Relaxed structures from a DFT study of these cases:
- H2O adsorbed on a full inhibitor layer of acetic acid (bound by AcOH → C2H3O2* + ½ H2; 7.6 per nm²) on bare Ru(0001)
- the reaction C2H3O2* + H2O → AcOH + OH* at a full inhibitor layer of acetic acid (bound by AcOH → C2H3O2* + ½ H2; 7.6 per nm²) on bare Ru(0001)

They can include metastable forms and reference structures, such as a clean host or a free molecule. Learned potentials proposed many of the starting structures, and made any amorphous part.

A slab (C22H34O23Ru100), relaxed in r2SCAN+rVV10 with the first 50 atoms held:
179
Lattice="13.485 0 0 -6.7425 11.6784 0 0 0 27.5" pbc="T T F"
Ru 0 1.557 6
Ru 2.697 1.557 6
Ru 5.394 1.557 6
Ru 8.091 1.557 6
Ru 10.788 1.557 6
Ru -1.349 3.893 6
Ru 1.348 3.893 6
Ru 4.045 3.893 6
Ru 6.742 3.893 6
Ru 9.439 3.893 6
Ru -2.697 6.229 6
Ru 0 6.229 6
Ru 2.697 6.229 6
Ru 5.394 6.229 6
Ru 8.091 6.229 6
Ru -4.046 8.564 6
Ru -1.349 8.564 6
Ru 1.348 8.564 6
Ru 4.045 8.564 6
Ru 6.742 8.564 6
Ru -5.394 10.9 6
Ru -2.697 10.9 6
Ru 0 10.9 6
Ru 2.697 10.9 6
Ru 5.394 10.9 6
Ru 1.348 0.779 8.126
Ru 4.045 0.779 8.126
Ru 6.742 0.779 8.126
Ru 9.439 0.779 8.126
Ru 12.136 0.779 8.126
Ru 0 3.114 8.126
Ru 2.697 3.114 8.126
Ru 5.394 3.114 8.126
Ru 8.091 3.114 8.126
Ru 10.788 3.114 8.126
Ru -1.349 5.45 8.126
Ru 1.348 5.45 8.126
Ru 4.045 5.45 8.126
Ru 6.742 5.45 8.126
Ru 9.439 5.45 8.126
Ru -2.697 7.786 8.126
Ru 0 7.786 8.126
Ru 2.697 7.786 8.126
Ru 5.394 7.786 8.126
Ru 8.091 7.786 8.126
Ru -4.046 10.121 8.126
Ru -1.349 10.121 8.126
Ru 1.348 10.121 8.126
Ru 4.045 10.121 8.126
Ru 6.742 10.121 8.126
Ru 0.006 1.561 10.249
Ru 4.052 3.889 10.241
Ru 6.749 3.886 10.247
Ru -2.701 6.227 10.25
Ru 0.001 6.231 10.247
Ru 2.689 6.231 10.224
Ru 5.395 6.225 10.239
Ru 1.342 8.571 10.246
Ru 2.699 1.538 10.252
Ru 5.394 1.558 10.257
Ru 8.095 1.554 10.255
Ru 10.793 1.565 10.265
Ru -1.345 3.895 10.262
Ru 1.34 3.902 10.251
Ru 9.447 3.889 10.269
Ru 8.095 6.227 10.253
Ru -4.046 8.557 10.259
Ru -1.355 8.565 10.255
Ru 4.045 8.565 10.252
Ru 6.738 8.564 10.262
Ru -5.404 10.888 10.263
Ru -2.694 10.895 10.265
Ru -0.009 10.904 10.257
Ru 2.7 10.906 10.259
Ru 5.398 10.903 10.255
Ru 1.353 0.737 12.287
Ru 4.082 0.791 12.308
Ru 6.769 0.771 12.293
Ru 9.49 0.799 12.313
Ru 12.143 0.779 12.287
Ru 0.033 3.113 12.296
Ru 2.672 3.084 12.267
Ru 5.387 3.111 12.287
Ru 8.103 3.121 12.295
Ru 10.832 3.154 12.325
Ru 9.406 5.443 12.31
Ru -1.329 5.458 12.282
Ru 1.419 5.483 12.311
Ru 3.969 5.45 12.253
Ru 6.697 5.451 12.272
Ru 5.373 7.738 12.29
Ru -2.689 7.779 12.294
Ru 0.013 7.783 12.262
Ru 2.669 7.828 12.276
Ru 8.08 7.793 12.3
Ru -4.053 10.14 12.303
Ru -1.36 10.079 12.31
Ru 4.043 10.094 12.295
Ru 6.72 10.076 12.317
Ru 1.322 10.153 12.29
O 2.811 5.542 13.977
O 1.42 0.569 14.341
O 12.022 0.754 14.326
O 5.275 2.979 14.341
O 8.154 3.289 14.339
O -1.323 5.376 14.333
O 6.367 5.461 14.321
O -2.593 7.874 14.35
O 2.615 8.077 14.335
O 6.921 0.637 14.353
O 9.779 0.858 14.393
O 4.259 0.977 14.395
O 2.469 3.04 14.407
O 0.235 3.085 14.375
O 11.048 3.426 14.425
H 2.864 4.66 14.385
O 9.134 5.313 14.38
O 5.217 7.369 14.372
O 7.968 7.916 14.36
O -1.41 9.781 14.392
O 6.72 9.787 14.393
O 3.948 9.882 14.351
O 1.215 10.337 14.358
O -4.091 10.378 14.393
C 10.919 0.813 14.932
C 4.809 1.972 14.94
C 8.553 4.332 14.924
C 5.59 6.278 14.881
C -2.004 8.813 14.947
C 7.314 8.821 14.947
C 3.269 8.979 14.918
C -4.679 11.348 14.943
C 0.674 11.316 14.936
C 1.331 3.071 14.974
C -1.881 4.428 14.953
H 4.636 4.873 16.103
C 5.049 5.875 16.225
C 11.017 0.823 16.43
C 4.944 2.008 16.437
C 8.314 4.374 16.407
C -1.893 4.581 16.447
C -1.951 8.721 16.445
C 7.239 8.709 16.446
C 3.278 8.985 16.419
C 0.59 11.293 16.433
C -4.649 11.464 16.439
C 1.312 3.216 16.469
H 7.281 4.082 16.587
H 4.274 6.558 16.555
H 2.641 0.689 16.695
H 11.805 1.516 16.721
H 5.988 2.202 16.678
H 1.323 4.287 16.696
H -2.626 5.353 16.687
H 6.702 7.797 16.703
H -1.019 8.222 16.722
H -0.447 11.439 16.723
H 7.917 0.441 16.841
H 4.351 2.832 16.836
H -0.921 4.935 16.784
H 8.504 5.369 16.805
H -2.783 8.119 16.808
H 2.602 8.228 16.813
H 4.297 8.793 16.758
H 2.991 9.97 16.781
H 0.945 10.347 16.828
H 4.573 11.505 16.76
H -5.668 11.579 16.809
H 4.627 1.075 16.895
H 10.072 1.102 16.893
H 0.405 2.783 16.883
H 2.191 2.766 16.919
H 8.961 3.646 16.9
H 8.245 8.618 16.855
H 6.728 9.564 16.88
H -1.958 9.712 16.895
H -4.169 10.606 16.9
H 11.323 3.657 16.952
H 5.846 5.811 16.967
